Relaxed point defects in Ag2Pd2O7 (Imma)

Each is one defect in a periodic cell, named by the atoms that it adds and removes. Nearby atoms may have rearranged, and its site needn't be the most stable one. Unless it was free, the lattice is the bulk crystal's, which may come from another functional.

One O vacancy (Ag16O55Pd16, net moment 9.3 μB), relaxed in r2SCAN:
87
Lattice="7.0382 0 -7.0118 -7.0382 0 -7.0118 0 10.0591 0" pbc="T T T"
O -0.006 2.532 -13.004
Pd -1.773 2.515 -12.254
O 0.109 6.067 -12.301
O -0.146 9.104 -12.258
O 1.593 1.15 -10.86
O -1.663 4.006 -10.907
O -1.408 1.386 -10.697
Pd -0.01 0.015 -10.492
Ag 3.478 0.019 -10.482
Pd -0.014 5.051 -10.544
O -1.34 6.491 -10.37
O 1.408 8.706 -10.298
O 1.65 6.002 -10.157
O -1.639 9.037 -10.087
O -3.513 7.549 -9.529
O 3.528 7.463 -9.544
O 0.031 3.963 -8.876
Ag -1.762 2.495 -8.759
Ag 5.272 2.521 -8.754
O -3.656 4.038 -8.759
O 3.386 4.036 -8.813
Pd -1.752 7.549 -8.769
Pd 1.77 7.51 -8.789
Pd -5.277 7.552 -8.763
O -3.451 0.98 -8.746
O 0.112 0.971 -8.72
O 3.58 0.999 -8.725
Ag 1.773 2.484 -8.731
O 0.007 7.583 -8.019
O -1.832 6.026 -7.51
O 5.151 6.053 -7.453
O -5.183 9.03 -7.421
O 1.902 8.956 -7.435
O 2.11 6.34 -7.27
O -4.884 6.408 -7.233
O -2.17 8.668 -7.22
O 4.911 8.674 -7.237
Ag 0.065 4.964 -7.063
Pd -3.545 0.001 -6.978
Ag 7.009 0.011 -7.003
Pd -3.479 5.044 -7.023
Pd 3.525 5.002 -7.034
Ag -0.026 10.026 -6.989
Pd 3.506 10.021 -6.984
O -4.916 1.413 -6.786
O 4.922 3.643 -6.8
O -2.081 3.664 -6.809
O 2.08 1.256 -6.7
O -1.928 1.043 -6.564
O 5.133 1.033 -6.561
O 1.917 3.909 -6.621
O -5.134 4.05 -6.504
O -0.011 2.447 -5.999
Pd -5.272 2.529 -5.253
O 0.166 5.972 -5.306
O 3.647 5.993 -5.276
O -3.296 6.078 -5.286
Ag -1.746 7.548 -5.269
Ag 1.755 7.515 -5.268
Ag -5.289 7.566 -5.27
Ag 5.259 7.559 -5.274
Pd -1.774 2.529 -5.242
Pd 1.749 2.474 -5.238
O -0.181 9.023 -5.242
O 3.385 9.026 -5.236
O -3.695 9.097 -5.229
O 3.511 2.477 -4.487
O -3.557 2.673 -4.476
O 1.597 1.04 -3.887
O -1.593 3.997 -3.922
O 1.412 3.676 -3.751
O -1.462 1.363 -3.707
Pd 0.031 5.04 -3.528
Ag 3.514 5.024 -3.51
Ag -3.454 5.074 -3.525
Ag 3.489 10.042 -3.486
Pd -0.042 10.053 -3.487
O -1.34 6.425 -3.312
O 1.367 8.695 -3.277
O 1.657 6.088 -3.106
O -1.669 9.024 -3.058
Ag 1.745 2.526 -1.766
O -0.087 4.06 -1.758
Pd -1.755 7.531 -1.762
O 0.093 0.999 -1.742
O 0.002 7.535 -0.993
Ag 0.015 5.056 -0.014
